Relaxed crystal structures

Sc3ZrO (Cm), relaxed in r2SCAN:
{"group": "Cm", "cell": {"a": 10.369, "b": 6.43, "c": 5.758, "beta": 90.08}, "sites": [["Sc", "2a", 0, 0, 0], ["Sc", "2a", 0.2385, 0, 0.6424], ["Sc", "4b", 0.0004, 0.2483, 0.4583], ["Sc", "4b", 0.2515, 0.2514, 0.1649], ["Zr", "2a", 0.5039, 0, 0.9431], ["Zr", "2a", 0.7605, 0, 0.6494], ["O", "2a", 0.1305, 0, 0.3104], ["O", "2a", 0.8724, 0, 0.3078]]}

Sc3ZrO (P4/mmm), relaxed in r2SCAN:
{"group": "P4/mmm", "cell": {"a": 4.634, "c": 4.398}, "sites": [["Sc", "1a", 0, 0, 0], ["Sc", "2e", 0, 0.5, 0.5], ["Zr", "1c", 0.5, 0.5, 0], ["O", "1b", 0, 0, 0.5]]}

Sc3MgIn (Cmcm), relaxed in r2SCAN:
{"group": "Cmcm", "cell": {"a": 4.846, "b": 19.636, "c": 4.846}, "sites": [["Sc", "4c", 0, 0.0532, 0.25], ["Sc", "4c", 0, 0.2498, 0.25], ["Sc", "4c", 0, 0.4454, 0.25], ["Mg", "4c", 0, 0.8484, 0.25], ["In", "4c", 0, 0.6539, 0.25]]}

Sc3ReO (C2/m), relaxed in r2SCAN:
{"group": "C2/m", "cell": {"a": 10.126, "b": 4.632, "c": 7.476, "beta": 112.38}, "sites": [["Sc", "4i", 0.1076, 0, 0.2197], ["Sc", "4i", 0.1483, 0, 0.6512], ["Sc", "4i", 0.3721, 0, 0.0879], ["Re", "4i", 0.3962, 0, 0.5472], ["O", "4i", 0.1335, 0, 0.9379]]}

Sc3ReO (Pm-3m), relaxed in r2SCAN:
{"group": "Pm-3m", "cell": {"a": 4.315}, "sites": [["Sc", "3c", 0, 0.5, 0.5], ["Re", "1a", 0, 0, 0], ["O", "1b", 0.5, 0.5, 0.5]]}
